Relaxed point defects in ZnGaNO (R3m)

Each is one defect in a periodic cell, named by the atoms that it adds and removes. Nearby atoms may have rearranged, and its site needn't be the most stable one. Unless it was free, the lattice is the bulk crystal's, which may come from another functional.

O in place of one Ga atom (Ga14N15O16Zn15, charge -3), loosely relaxed in r2SCAN+rVV10:
60
Lattice="-4.7735 -8.268 0 4.7735 -6.4307 -5.2284 3.1824 -7.3493 5.2284" pbc="T T T"
N -0.01 -14.695 -3.326
N -1.578 -11.965 -3.253
N 1.571 -11.915 -3.277
N 0.024 -9.194 -3.223
N 3.181 -9.186 -3.245
N 1.617 -6.443 -3.23
Ga 1.581 -15.576 -2.762
Ga 0.009 -12.879 -2.741
Ga 3.129 -12.881 -2.746
Ga 1.596 -10.116 -2.682
Ga 4.768 -10.113 -2.715
Ga 3.214 -7.339 -2.716
O 3.13 -18.285 -0.752
O 1.598 -15.615 -0.835
O 0.022 -12.891 -0.809
O 3.175 -12.851 -0.821
O 6.259 -12.859 -0.772
O -1.518 -10.188 -0.77
O 4.774 -10.133 -0.817
O 0.115 -7.374 -0.761
O 3.226 -7.37 -0.795
O 4.804 -15.632 -0.711
O 1.621 -10.121 -0.748
O 1.639 -4.622 -0.748
O -2.93 -7.434 -0.195
Zn 0.053 -16.526 0.038
Zn 3.157 -16.485 0.045
Zn 1.588 -13.82 0.042
Zn 4.714 -13.772 0.04
Zn 0.052 -11.095 0.032
Zn 3.22 -11.055 0.041
Zn -3.159 -11.023 -0.021
Zn 6.356 -11.021 0.01
Zn 1.679 -8.286 0.04
Zn 0.002 -5.533 -0.034
Zn -1.54 -2.761 0.016
Zn -1.48 -13.848 0.08
Zn -1.383 -8.387 0.067
N 0.035 -16.63 1.916
N 1.687 -13.77 1.92
N -3.216 -10.987 1.948
N -0.073 -5.512 1.931
N -1.819 -13.673 1.992
N 0.005 -11.046 2.006
N 3.182 -11.032 2.007
N 1.604 -8.283 2.009
N -1.514 -8.317 2.069
Ga 1.572 -17.437 2.519
Ga 3.15 -14.694 2.538
Ga 1.593 -12.036 2.523
Ga 4.782 -11.951 2.549
Ga 3.262 -9.158 2.518
Ga 1.487 -6.447 2.548
Ga -1.627 -11.886 2.565
Ga 0.049 -9.228 2.606
O -0.939 -14.143 3.077
O 1.603 -11.927 4.452
O 3.201 -9.184 4.45
Zn -1.483 -15.489 4.975
Zn -0.033 -12.935 5.089

O in place of one Ga atom (Ga14N15O16Zn15, charge +2, atomic moments summing to 0.7 μB), loosely relaxed in r2SCAN+rVV10:
60
Lattice="-4.7735 -8.268 0 4.7735 -6.4307 -5.2284 3.1824 -7.3493 5.2284" pbc="T T T"
Zn 1.567 -11.932 -5.199
Zn 3.173 -9.182 -5.186
N -0.007 -14.703 -3.241
N -1.593 -11.96 -3.239
N 1.586 -11.948 -3.222
N -0.008 -9.205 -3.235
N 3.174 -9.195 -3.233
N 1.575 -6.429 -3.245
Ga 1.582 -15.626 -2.694
Ga -0.008 -12.869 -2.694
Ga 3.185 -12.857 -2.688
Ga 1.606 -10.127 -2.663
Ga 4.769 -10.113 -2.678
Ga 3.189 -7.362 -2.695
Ga -1.565 -10.141 -2.64
Ga 0.153 -7.457 -2.596
O 1.584 -15.62 -0.754
O 4.764 -15.63 -0.753
O -0.003 -12.864 -0.754
O 1.576 -10.097 -0.752
O 4.767 -10.118 -0.77
O 3.17 -7.35 -0.781
O 1.578 -4.591 -0.774
O 3.175 -18.372 -0.744
O 3.186 -12.855 -0.747
O 6.363 -12.872 -0.743
O -1.593 -10.109 -0.745
O -0.014 -7.345 -0.748
O -3.168 -7.343 -0.556
Zn 1.599 -13.781 -0.182
Zn 3.179 -16.543 0.024
Zn 4.777 -13.791 0.013
Zn -0.003 -11.022 0.023
Zn 3.18 -11 0.013
Zn 6.349 -11.025 0.019
Zn -4.771 -8.27 0.001
Zn -1.593 -8.29 0.035
Zn 1.606 -8.272 0.046
Zn 4.754 -8.268 -0.033
Zn 0.012 -5.5 0.031
Zn 3.178 -5.525 -0.027
Zn 1.587 -2.766 0.025
N -0.002 -16.791 1.874
N -1.796 -13.664 1.879
N 1.514 -13.818 1.992
N -3.197 -11.02 1.991
N -0.022 -11.026 1.992
N 3.178 -11.038 1.984
N -1.601 -8.268 2.009
N 1.574 -8.275 2.003
N -0.004 -5.517 1.99
O 0.481 -14.38 2.385
Ga -1.609 -11.91 2.587
Ga 4.775 -11.944 2.555
Ga 1.576 -11.774 2.621
Ga -0.021 -9.175 2.566
Ga 3.141 -9.181 2.59
Ga 1.565 -6.459 2.587
O 1.583 -11.958 4.476
O 3.171 -9.194 4.481

O in place of one Ga atom (Ga14N15O16Zn15, charge -2, atomic moments summing to 0.8 μB), loosely relaxed in r2SCAN+rVV10:
60
Lattice="-4.7735 -8.268 0 4.7735 -6.4307 -5.2284 3.1824 -7.3493 5.2284" pbc="T T T"
Zn 3.219 -9.169 -5.207
N 0.012 -14.708 -3.254
N -1.564 -11.945 -3.242
N 1.586 -11.911 -3.214
N 0.036 -9.183 -3.232
N 3.195 -9.175 -3.237
N 1.628 -6.423 -3.226
Ga 1.605 -15.619 -2.718
Ga 0.015 -12.871 -2.706
Ga 3.142 -12.88 -2.692
Ga 1.608 -10.094 -2.66
Ga 4.774 -10.112 -2.702
Ga 3.205 -7.336 -2.691
O 3.193 -18.376 -0.779
O 1.622 -15.636 -0.805
O 0.021 -12.876 -0.782
O 3.193 -12.855 -0.785
O 6.322 -12.851 -0.766
O -1.535 -10.133 -0.764
O 4.787 -10.121 -0.801
O 0.076 -7.359 -0.76
O 3.207 -7.355 -0.769
O 1.615 -4.59 -0.76
O 4.792 -15.624 -0.734
O 1.625 -10.104 -0.741
O -3.063 -7.345 -0.394
Zn 1.594 -19.278 0.02
Zn 0.038 -16.516 0.018
Zn 3.187 -16.54 0.032
Zn -1.547 -13.793 -0.012
Zn 4.743 -13.774 0.043
Zn 0.043 -11.054 0.021
Zn -3.158 -11.002 -0.017
Zn 3.216 -11.042 0.047
Zn -1.508 -8.287 0.027
Zn 1.635 -8.274 0.038
Zn -3.138 -5.516 0.004
Zn 0.003 -5.522 -0.018
Zn 1.584 -13.825 0.068
N 0.028 -16.656 1.898
N -1.779 -13.775 1.945
N 1.684 -13.744 1.946
N -3.173 -11.041 1.959
N 0.021 -11.039 1.993
N 3.192 -10.996 2.01
N -1.549 -8.298 2.03
N 1.581 -8.281 2.002
N -0.073 -5.506 1.95
Ga 1.596 -17.417 2.536
Ga 3.155 -14.674 2.534
Ga 1.62 -12.003 2.53
Ga -1.568 -11.935 2.539
Ga 4.779 -11.924 2.536
Ga 3.232 -9.127 2.542
Ga 0.02 -9.219 2.578
Ga 1.46 -6.465 2.559
O -0.918 -14.62 2.664
O 1.618 -11.901 4.466
O 3.2 -9.166 4.468
Zn -1.527 -15.546 5.158

N in place of one Zn atom (Ga15N16O15Zn14, charge +1), loosely relaxed in r2SCAN+rVV10:
60
Lattice="-4.7735 -8.268 0 4.7735 -6.4307 -5.2284 3.1824 -7.3493 5.2284" pbc="T T T"
N -0.011 -14.695 -4.773
N 0.034 -14.684 -3.621
N 1.606 -11.944 -3.27
N 3.191 -9.203 -3.273
N 0 -9.187 -3.237
Ga 3.206 -12.855 -2.689
Ga 1.591 -10.107 -2.691
Ga 4.775 -10.134 -2.685
Ga 1.886 -15.792 -2.6
Ga -0.012 -12.541 -2.599
Ga 2.887 -7.507 -2.601
O 3.174 -18.355 -0.769
O 1.571 -15.608 -0.793
O 4.753 -15.623 -0.768
O -0.006 -12.886 -0.792
O 3.144 -12.863 -0.794
O 6.185 -12.755 -0.809
O -1.566 -10.123 -0.772
O 1.592 -10.1 -0.784
O 4.754 -10.072 -0.787
O 0.042 -7.357 -0.783
O 3.215 -7.334 -0.799
O 1.613 -4.623 -0.785
Zn 3.205 -16.55 0.036
Zn 1.603 -13.773 0.019
Zn 4.773 -13.774 -0.023
Zn 0.011 -11.002 0.038
Zn 3.195 -11.033 -0.006
Zn 6.358 -11.025 -0.017
Zn -1.582 -8.27 -0.012
Zn 1.585 -8.274 0.042
Zn 4.775 -8.285 0.028
Zn -0.013 -5.503 -0.024
Zn 3.165 -5.51 0.032
Zn 1.595 -2.762 -0.014
N 3.181 -11.027 1.948
N -0.009 -5.509 1.937
N 1.561 -19.273 1.966
N -0.01 -16.527 1.976
N -1.597 -13.801 1.981
N 1.571 -13.776 1.961
N 4.742 -13.767 1.956
N -3.175 -11.062 1.967
N -0.003 -11.025 1.988
N -1.555 -8.263 1.968
N 1.614 -8.26 1.989
Ga 1.56 -17.412 2.548
Ga 3.123 -14.69 2.542
Ga -1.561 -11.995 2.55
Ga 1.601 -11.944 2.54
Ga 4.744 -11.932 2.545
Ga -0.016 -14.706 2.585
Ga 0.061 -9.191 2.552
Ga 3.192 -9.192 2.576
Ga 1.581 -6.43 2.575
O 0.146 -14.637 4.439
O 1.58 -11.942 4.445
O 3.201 -9.365 4.427
Zn -0.002 -12.881 5.203
Zn 1.608 -10.097 5.2

N in place of one Zn atom (Ga15N16O15Zn14, charge +3), loosely relaxed in r2SCAN+rVV10:
60
Lattice="-4.7735 -8.268 0 4.7735 -6.4307 -5.2284 3.1824 -7.3493 5.2284" pbc="T T T"
N 4.78 -6.627 -4.934
N 0.003 -14.687 -3.712
N 1.624 -11.954 -3.27
N 0 -9.189 -3.263
N 3.197 -9.219 -3.254
Ga 1.782 -15.73 -2.658
Ga 3.2 -12.873 -2.664
Ga -0.002 -12.707 -2.729
Ga 4.775 -10.151 -2.666
Ga 1.565 -10.126 -2.674
Ga 2.983 -7.463 -2.658
O -0.008 -12.929 -0.864
O 3.189 -18.365 -0.774
O 1.556 -15.593 -0.821
O 4.768 -15.62 -0.796
O 3.176 -12.883 -0.754
O -1.578 -10.117 -0.789
O 1.604 -10.115 -0.772
O 4.781 -10.121 -0.764
O -0.006 -7.35 -0.776
O 3.208 -7.346 -0.818
O 1.574 -4.585 -0.771
O 6.404 -12.901 -0.724
O 0.016 -1.26 -0.37
Zn 0.018 -16.557 -0.02
Zn 3.161 -16.536 0.002
Zn 1.577 -13.774 0.028
Zn 4.786 -13.776 -0.013
Zn 0.03 -11.064 -0.015
Zn 3.194 -11.054 0.002
Zn 6.386 -11.062 -0.023
Zn -1.597 -8.267 -0.015
Zn 1.563 -8.269 -0.017
Zn 0.003 -5.533 0.04
Zn 3.182 -5.53 0.008
Zn 6.16 -16.649 0.06
Zn -2.983 -11.126 0.065
N 1.566 -19.293 1.951
N 0.009 -16.533 1.963
N -1.595 -13.795 1.967
N 1.563 -13.789 1.997
N 4.749 -13.769 1.96
N -3.195 -11.056 1.978
N -0.001 -11.042 1.951
N 3.177 -11.026 2.005
N -1.572 -8.267 1.956
N 1.588 -8.265 1.966
N 0.019 -5.541 2.01
Ga 3.185 -9.173 2.281
Ga 1.59 -17.451 2.524
Ga 3.143 -14.704 2.541
Ga 1.581 -11.954 2.546
Ga 4.768 -11.942 2.547
Ga 0.022 -9.214 2.517
Ga -0.031 -14.713 2.576
Ga -1.556 -11.983 2.556
Ga 1.618 -6.446 2.583
O -0.03 -14.735 4.497
O 1.6 -11.946 4.463
Zn -0.016 -12.913 5.216

N in place of one Zn atom (Ga15N16O15Zn14, charge -1), loosely relaxed in r2SCAN+rVV10:
60
Lattice="-4.7735 -8.268 0 4.7735 -6.4307 -5.2284 3.1824 -7.3493 5.2284" pbc="T T T"
Zn 3.237 -9.077 -5.212
N 4.445 -6.621 -4.592
N -0.192 -14.834 -3.317
N 1.612 -11.965 -3.285
N -0.012 -9.199 -3.255
N -1.571 -11.974 -3.248
N 3.154 -9.23 -3.237
N 1.543 -6.451 -3.239
Ga 1.668 -15.604 -2.696
Ga 3.226 -12.856 -2.717
Ga 0.044 -12.835 -2.7
Ga 1.571 -10.139 -2.708
Ga 4.777 -10.11 -2.703
Ga 3.008 -7.458 -2.592
O 6.16 -12.673 -0.863
O 3.192 -18.335 -0.773
O 1.572 -15.609 -0.804
O 4.761 -15.616 -0.777
O 0.003 -12.906 -0.807
O 3.197 -12.884 -0.813
O -1.545 -10.135 -0.773
O 1.595 -10.136 -0.787
O 4.772 -10.065 -0.794
O 0.033 -7.367 -0.781
O 1.626 -4.63 -0.791
O 3.166 -7.375 -0.714
Zn -0.02 -5.495 -0.053
Zn 1.621 -19.277 0.005
Zn 0.009 -16.545 0.023
Zn 3.188 -16.517 0.006
Zn 1.634 -13.769 -0.015
Zn 4.903 -13.789 0.022
Zn 0.021 -11.057 0.008
Zn 3.225 -11.057 -0.037
Zn -3.152 -11.028 0.009
Zn -1.625 -8.274 -0.026
Zn 1.56 -8.311 0.043
Zn 3.179 -5.521 0.02
N 1.586 -13.77 1.929
N 3.2 -11.036 1.919
N -1.555 -8.264 1.949
N 0.011 -5.495 1.906
N 0.017 -16.541 1.974
N -1.583 -13.771 1.972
N -3.178 -11.002 1.983
N 0.01 -11.026 1.969
N 1.613 -8.269 2
Ga 1.587 -17.473 2.547
Ga 3.132 -14.705 2.538
Ga 4.767 -11.958 2.53
Ga -1.581 -11.942 2.546
Ga 1.612 -11.941 2.535
Ga 0.029 -9.192 2.544
Ga 1.597 -6.416 2.547
Ga 0.003 -14.697 2.561
Ga 3.208 -9.201 2.56
O 0.2 -14.592 4.378
O 1.591 -11.896 4.436
O 3.256 -9.434 4.386
Zn 0.01 -12.883 5.19

N in place of one Zn atom (Ga15N16O15Zn14, charge -3), loosely relaxed in r2SCAN+rVV10:
60
Lattice="-4.7735 -8.268 0 4.7735 -6.4307 -5.2284 3.1824 -7.3493 5.2284" pbc="T T T"
Zn 1.485 -12.153 -5.151
N 0.226 -14.201 -4.284
N 3.187 -9.171 -3.252
N -1.625 -11.902 -3.226
N 1.67 -11.857 -3.192
N 0.001 -9.191 -3.212
N 1.588 -6.442 -3.241
Ga 0.036 -12.842 -2.871
N 0.008 -14.763 -2.823
Ga 3.217 -12.846 -2.701
Ga 1.614 -10.071 -2.653
Ga 4.779 -10.121 -2.708
Ga 1.625 -15.646 -2.638
Ga 3.161 -7.362 -2.645
O 6.071 -12.774 -0.98
O 3.177 -18.421 -0.775
O 4.754 -15.655 -0.755
O 3.197 -12.881 -0.798
O -0.001 -12.776 -0.808
O -1.61 -10.089 -0.751
O 4.791 -10.125 -0.802
O -0.028 -7.366 -0.789
O 1.581 -4.614 -0.794
O 1.659 -15.693 -0.699
O 1.602 -10.09 -0.741
O 3.145 -7.391 -0.71
Zn -1.56 -13.753 -0.081
Zn 1.57 -13.772 -0.125
Zn -0.078 -5.507 -0.088
Zn 4.849 -13.811 0.016
Zn 6.478 -11.255 0.048
Zn 3.221 -11.054 -0.031
Zn -0.013 -11.005 0.008
Zn 1.522 -8.257 0.013
Zn 4.787 -8.323 -0.023
Zn -1.563 -2.743 0
Zn 1.534 -2.716 0.008
Zn 3.219 -16.626 0.052
Zn -1.865 -8.273 0.064
N 1.624 -13.757 1.828
N -0.01 -16.542 1.939
N -1.595 -13.777 1.895
N 3.175 -11.044 1.922
N -0.009 -5.492 1.861
N -3.166 -11.037 1.978
N -0.011 -11.023 1.98
N -1.573 -8.273 2.015
N 1.583 -8.286 1.964
Ga 0.018 -14.683 2.412
Ga 3.146 -14.688 2.533
Ga -1.588 -11.973 2.539
Ga 1.583 -11.961 2.519
Ga 4.765 -11.937 2.527
Ga 3.179 -9.198 2.539
Ga 1.58 -6.427 2.462
Ga 1.566 -17.439 2.561
Ga 0.007 -9.192 2.559
O 0.317 -14.508 4.176
O 1.529 -11.932 4.419
O 3.172 -9.403 4.36

N in place of one Zn atom (Ga15N16O15Zn14, charge +2, atomic moments summing to 0.9 μB), loosely relaxed in r2SCAN+rVV10:
60
Lattice="-4.7735 -8.268 0 4.7735 -6.4307 -5.2284 3.1824 -7.3493 5.2284" pbc="T T T"
N 4.782 -6.612 -4.845
N -0.007 -14.765 -3.554
N 1.607 -11.965 -3.279
N -0.003 -9.193 -3.262
N 3.177 -9.236 -3.236
Ga -0.005 -12.795 -2.772
Ga 1.728 -15.726 -2.672
Ga 3.19 -12.879 -2.688
Ga 4.768 -10.158 -2.673
Ga 1.557 -10.144 -2.676
Ga 3.038 -7.457 -2.669
O -0.02 -12.933 -0.88
O 3.192 -18.362 -0.777
O 1.556 -15.602 -0.818
O 4.765 -15.621 -0.794
O 3.159 -12.873 -0.776
O 6.282 -12.838 -0.776
O -1.582 -10.122 -0.786
O 1.592 -10.122 -0.77
O 4.767 -10.106 -0.769
O 0.022 -7.346 -0.784
O 3.207 -7.346 -0.81
O 1.577 -4.566 -0.777
O 0.007 -1.319 -0.218
Zn 0.014 -16.552 -0.009
Zn 3.162 -16.537 0.001
Zn 1.572 -13.769 -0.001
Zn 4.77 -13.772 -0.011
Zn 0.02 -11.082 -0.027
Zn 3.193 -11.052 -0.007
Zn 6.381 -11.054 -0.029
Zn -1.576 -8.267 -0.012
Zn 1.576 -8.274 -0.017
Zn -0.002 -5.52 0.01
Zn 3.177 -5.523 0.005
Zn 6.199 -16.601 0.067
Zn -3.017 -11.096 0.071
N 1.575 -19.301 1.945
N -0.002 -11.048 1.944
N 0.014 -16.534 1.975
N -1.592 -13.807 1.964
N 1.585 -13.78 1.962
N 4.765 -13.778 1.965
N -3.187 -11.076 1.993
N 3.185 -11.02 1.996
N -1.584 -8.284 1.962
N 1.585 -8.272 1.972
N 0.002 -5.542 1.973
Ga 3.186 -9.168 2.305
Ga 1.595 -17.468 2.526
Ga 3.156 -14.704 2.532
Ga 1.587 -11.951 2.532
Ga 4.777 -11.945 2.539
Ga 0.012 -9.22 2.518
Ga -0.006 -14.7 2.569
Ga -1.56 -11.992 2.553
Ga 1.6 -6.44 2.575
O 0.109 -14.659 4.444
O 1.618 -11.897 4.446
Zn 0.005 -12.887 5.207

N in place of one Zn atom (Ga15N16O15Zn14, charge -2, atomic moments summing to 0.7 μB), loosely relaxed in r2SCAN+rVV10:
60
Lattice="-4.7735 -8.268 0 4.7735 -6.4307 -5.2284 3.1824 -7.3493 5.2284" pbc="T T T"
Zn 1.529 -12.047 -5.202
N 0.312 -14.242 -4.317
N 3.18 -9.183 -3.254
N 1.58 -6.439 -3.258
N 1.613 -11.909 -3.227
N -0.007 -9.195 -3.232
N 0.012 -14.733 -2.967
Ga -0.016 -12.813 -2.754
Ga 3.19 -12.865 -2.713
Ga 1.597 -10.095 -2.681
Ga 4.769 -10.133 -2.709
Ga 3.137 -7.369 -2.663
Ga 1.625 -15.686 -2.648
O 6.174 -12.821 -0.891
O 3.167 -18.387 -0.781
O 4.747 -15.642 -0.769
O 3.18 -12.869 -0.809
O -0.015 -12.812 -0.784
O -1.597 -10.113 -0.766
O 1.6 -10.108 -0.766
O 4.786 -10.125 -0.799
O 0.01 -7.376 -0.787
O 3.175 -7.374 -0.752
O 1.58 -4.613 -0.789
O 1.617 -15.66 -0.732
Zn 1.583 -13.767 -0.087
Zn -0.06 -5.525 -0.06
Zn 3.198 -16.582 0.032
Zn 4.805 -13.796 -0.007
Zn 6.438 -11.176 0.014
Zn -0.005 -11.008 0.016
Zn 3.21 -11.046 -0.019
Zn -1.764 -8.276 0.028
Zn 1.563 -8.273 0.011
Zn 4.779 -8.321 -0.008
Zn 3.181 -5.501 -0.037
Zn 1.536 -2.717 -0.007
N -1.6 -13.794 1.93
N 1.617 -13.763 1.854
N 3.171 -11.035 1.938
N -0.016 -5.518 1.901
N 1.553 -19.273 1.981
N -0.009 -16.545 1.95
N -3.177 -11.06 1.967
N -0.012 -11.033 1.982
N -1.596 -8.289 1.997
N 1.581 -8.288 1.964
Ga 1.566 -17.448 2.549
Ga 0.017 -14.69 2.457
Ga 3.147 -14.695 2.534
Ga -1.59 -11.98 2.534
Ga 1.585 -11.962 2.53
Ga 4.751 -11.943 2.531
Ga 0.001 -9.196 2.545
Ga 1.578 -6.443 2.514
Ga 3.174 -9.192 2.557
O 0.351 -14.485 4.221
O 1.558 -11.916 4.434
O 3.17 -9.329 4.392
Zn 1.619 -10.075 5.22

N in place of one Ga atom (Ga14N16O15Zn15, charge +2), loosely relaxed in r2SCAN+rVV10:
60
Lattice="-4.7735 -8.268 0 4.7735 -6.4307 -5.2284 3.1824 -7.3493 5.2284" pbc="T T T"
Zn 0.062 -14.676 -5.192
N -0.036 -14.699 -3.205
N 1.615 -11.943 -3.227
N 3.206 -9.195 -3.248
Ga 1.589 -15.641 -2.7
Ga 3.21 -12.869 -2.667
Ga -0.007 -12.832 -2.702
Ga 1.609 -10.113 -2.698
Ga 4.795 -10.116 -2.66
Ga 3.127 -7.353 -2.707
O 3.2 -18.416 -0.779
O 1.599 -15.635 -0.757
O 4.807 -15.628 -0.771
O 6.388 -12.859 -0.753
O -0.008 -12.841 -0.758
O -1.619 -10.072 -0.784
O 1.581 -10.092 -0.782
O 3.148 -7.352 -0.764
O -0.05 -7.337 -0.785
O 3.171 -12.862 -0.725
O 4.765 -10.082 -0.721
O 1.609 -4.61 -0.725
Zn 1.574 -13.79 -0.108
Zn 4.756 -8.24 -0.092
Zn 3.202 -5.524 -0.074
Zn 1.596 -19.29 0.026
Zn 3.221 -16.567 -0.028
Zn 4.788 -13.79 0.014
Zn -3.166 -11.025 0.029
Zn -0.018 -10.979 -0.023
Zn 3.155 -11.007 0.021
Zn 1.536 -8.269 -0.015
Zn -1.67 -8.223 0.023
Zn -3.161 -5.591 0.019
Zn 0.008 -5.53 0.049
Zn -1.56 -2.771 0.009
N 3.193 -16.541 1.941
N 0.007 -11.018 1.947
N 1.541 -19.214 2.001
N -0.001 -16.082 2.002
N -1.196 -14.014 2.008
N 1.189 -14.016 1.997
N 4.666 -13.769 1.991
N -3.123 -11.098 2.001
N 3.168 -11.008 2.001
N -1.595 -8.275 2.005
N 1.583 -8.276 1.952
N 0.094 -5.531 2.023
N 0.003 -14.703 2.119
Ga -0.014 -9.183 2.546
Ga 1.615 -17.368 2.568
Ga 3.109 -14.762 2.564
Ga -1.499 -11.973 2.572
Ga 1.532 -11.914 2.58
Ga 4.756 -11.932 2.572
Ga 3.133 -9.137 2.581
Ga 1.661 -6.501 2.594
O -0.019 -14.703 4.516
O 1.612 -11.975 4.452
O 3.216 -9.183 4.454

N in place of one Ga atom (Ga14N16O15Zn15, charge -2), loosely relaxed in r2SCAN+rVV10:
60
Lattice="-4.7735 -8.268 0 4.7735 -6.4307 -5.2284 3.1824 -7.3493 5.2284" pbc="T T T"
Zn 3.158 -9.245 -5.202
Zn 4.678 -6.538 -5.193
N -1.591 -12.008 -3.273
N 1.612 -11.927 -3.321
N -0.096 -14.742 -3.179
N -0.038 -9.202 -3.247
N 3.164 -9.201 -3.239
Ga 0.031 -12.877 -2.769
Ga 1.571 -15.575 -2.725
Ga 3.205 -12.83 -2.727
Ga 1.563 -10.125 -2.713
Ga 4.789 -10.093 -2.708
Ga 3.079 -7.367 -2.673
O 3.151 -18.34 -0.79
O 1.583 -15.614 -0.797
O 6.358 -12.858 -0.793
O 0.027 -12.823 -0.842
O 3.149 -12.844 -0.78
O -1.565 -10.184 -0.786
O 1.599 -10.087 -0.781
O 4.765 -10.117 -0.812
O -0.046 -7.364 -0.797
O 3.134 -7.353 -0.767
O 1.624 -4.629 -0.773
O 4.785 -15.61 -0.724
O -3.209 -7.586 -0.171
Zn -0.01 -16.493 0.04
Zn 3.159 -16.529 0.014
Zn -1.499 -13.783 -0.021
Zn 1.533 -13.792 -0.005
Zn 4.741 -13.753 0.007
Zn 0.029 -11.029 0.005
Zn 3.193 -11 0.018
Zn 6.351 -11.004 -0.004
Zn 1.561 -8.263 0.017
Zn 0.017 -5.533 0.001
Zn 1.591 -2.766 -0.022
Zn -1.549 -8.375 0.054
N 0.006 -16.666 1.912
N 1.31 -13.696 1.946
N -1.361 -13.641 1.929
N 4.63 -13.814 1.984
N 3.155 -11.053 1.982
N -3.182 -10.989 1.951
N 0.019 -10.899 1.967
N 1.636 -8.226 1.987
N 0.1 -5.51 1.972
N -1.553 -8.254 2.061
Ga 1.535 -17.487 2.507
Ga 2.953 -14.716 2.517
Ga 4.751 -11.964 2.527
Ga -1.546 -11.838 2.532
Ga 3.235 -9.178 2.52
Ga 1.782 -6.389 2.523
Ga 1.537 -11.898 2.55
Ga 0.044 -9.104 2.59
N -0.01 -13.891 2.722
O 3.137 -9.275 4.448
O 1.617 -11.967 4.459
Zn -0.013 -13.058 4.989

N in place of one Ga atom (Ga14N16O15Zn15, charge +1, atomic moments summing to 0.8 μB), loosely relaxed in r2SCAN+rVV10:
60
Lattice="-4.7735 -8.268 0 4.7735 -6.4307 -5.2284 3.1824 -7.3493 5.2284" pbc="T T T"
Zn 0.049 -14.684 -5.191
N 3.201 -9.195 -3.255
N -0.039 -14.702 -3.207
N 1.615 -11.937 -3.222
Ga 1.591 -15.644 -2.702
Ga 3.212 -12.869 -2.667
Ga -0.012 -12.83 -2.708
Ga 1.6 -10.105 -2.694
Ga 4.794 -10.112 -2.666
Ga 3.12 -7.352 -2.708
O 3.204 -18.409 -0.775
O 1.605 -15.639 -0.781
O 4.807 -15.627 -0.766
O -0.013 -12.834 -0.786
O -1.61 -10.077 -0.78
O 1.582 -10.088 -0.777
O 3.137 -7.357 -0.787
O -0.042 -7.34 -0.779
O 3.161 -12.86 -0.733
O 6.38 -12.857 -0.749
O 4.76 -10.075 -0.735
O 1.615 -4.616 -0.739
O -3.194 -7.357 -0.642
Zn 1.555 -13.796 -0.066
Zn 4.755 -8.223 -0.056
Zn 1.591 -19.278 0.016
Zn 3.209 -16.558 -0.023
Zn -1.559 -13.803 -0.046
Zn 4.773 -13.783 0.006
Zn -3.159 -11.034 0.021
Zn -0.013 -10.995 -0.02
Zn 3.158 -11.008 0.021
Zn 1.545 -8.263 -0.006
Zn -1.649 -8.235 0.034
Zn -3.158 -5.578 0.026
Zn 0.015 -5.529 0.046
Zn -1.558 -2.776 0.001
N 3.184 -16.535 1.95
N 1.537 -19.207 1.992
N 0.001 -16.123 1.961
N -1.231 -13.992 1.971
N 1.23 -13.987 1.96
N 4.658 -13.772 1.984
N -3.117 -11.103 1.994
N 0.01 -11.025 1.953
N 3.161 -11.008 2.003
N -1.584 -8.278 2.014
N 1.591 -8.272 1.964
N 0.098 -5.531 2.022
N 0 -14.701 2.191
Ga -0.001 -9.191 2.549
Ga 1.582 -17.348 2.561
Ga 3.072 -14.741 2.559
Ga -1.496 -12.009 2.565
Ga 1.529 -11.966 2.568
Ga 4.754 -11.933 2.563
Ga 3.168 -9.12 2.571
Ga 1.693 -6.482 2.588
O 1.615 -11.974 4.453
O 3.217 -9.187 4.456

N in place of one Ga atom (Ga14N16O15Zn15, charge -1, atomic moments summing to 0.8 μB), loosely relaxed in r2SCAN+rVV10:
60
Lattice="-4.7735 -8.268 0 4.7735 -6.4307 -5.2284 3.1824 -7.3493 5.2284" pbc="T T T"
Zn 1.575 -11.992 -5.214
Zn 3.168 -9.217 -5.21
Zn 4.747 -6.5 -5.195
N -1.584 -12.011 -3.265
N -0.069 -14.746 -3.193
N 1.624 -11.909 -3.211
N 3.166 -9.201 -3.243
Ga 1.579 -15.604 -2.704
Ga 0.029 -12.884 -2.738
Ga 3.232 -12.839 -2.697
Ga 1.557 -10.087 -2.67
Ga 4.782 -10.104 -2.706
Ga 3.09 -7.363 -2.684
O 3.182 -18.356 -0.784
O 1.583 -15.615 -0.786
O 6.381 -12.856 -0.787
O 0.015 -12.804 -0.823
O 3.18 -12.846 -0.766
O -1.584 -10.139 -0.781
O 1.59 -10.064 -0.753
O 4.77 -10.123 -0.811
O -0.063 -7.349 -0.795
O 3.133 -7.337 -0.774
O 1.607 -4.617 -0.772
O 4.781 -15.61 -0.739
O -3.22 -7.406 -0.309
Zn -1.525 -13.763 -0.055
Zn 1.553 -13.768 -0.052
Zn 3.165 -16.523 0.013
Zn 4.773 -13.758 0.006
Zn 0.008 -11.002 0.01
Zn 3.187 -10.995 0.014
Zn 6.354 -11.009 0.001
Zn -1.624 -8.311 0.036
Zn 1.55 -8.234 0.016
Zn 4.751 -8.247 0.014
Zn 0.005 -5.528 0.002
Zn 1.593 -2.759 -0.019
N -0.007 -16.685 1.894
N -1.257 -13.709 1.924
N 1.226 -13.744 1.924
N 3.131 -16.545 1.981
N 4.624 -13.818 1.98
N 3.145 -11.088 1.981
N -3.168 -11.027 1.958
N 0.013 -10.923 1.982
N -1.572 -8.257 2.038
N 1.637 -8.238 1.984
N 0.125 -5.521 1.974
Ga 1.528 -17.491 2.513
Ga 2.956 -14.717 2.531
N -0.022 -14.22 2.464
Ga 4.756 -11.97 2.527
Ga -1.545 -11.857 2.541
Ga 3.226 -9.204 2.517
Ga 1.789 -6.416 2.541
Ga 1.536 -11.904 2.553
Ga 0.032 -9.108 2.576
O 3.153 -9.25 4.449
O 1.58 -11.968 4.459
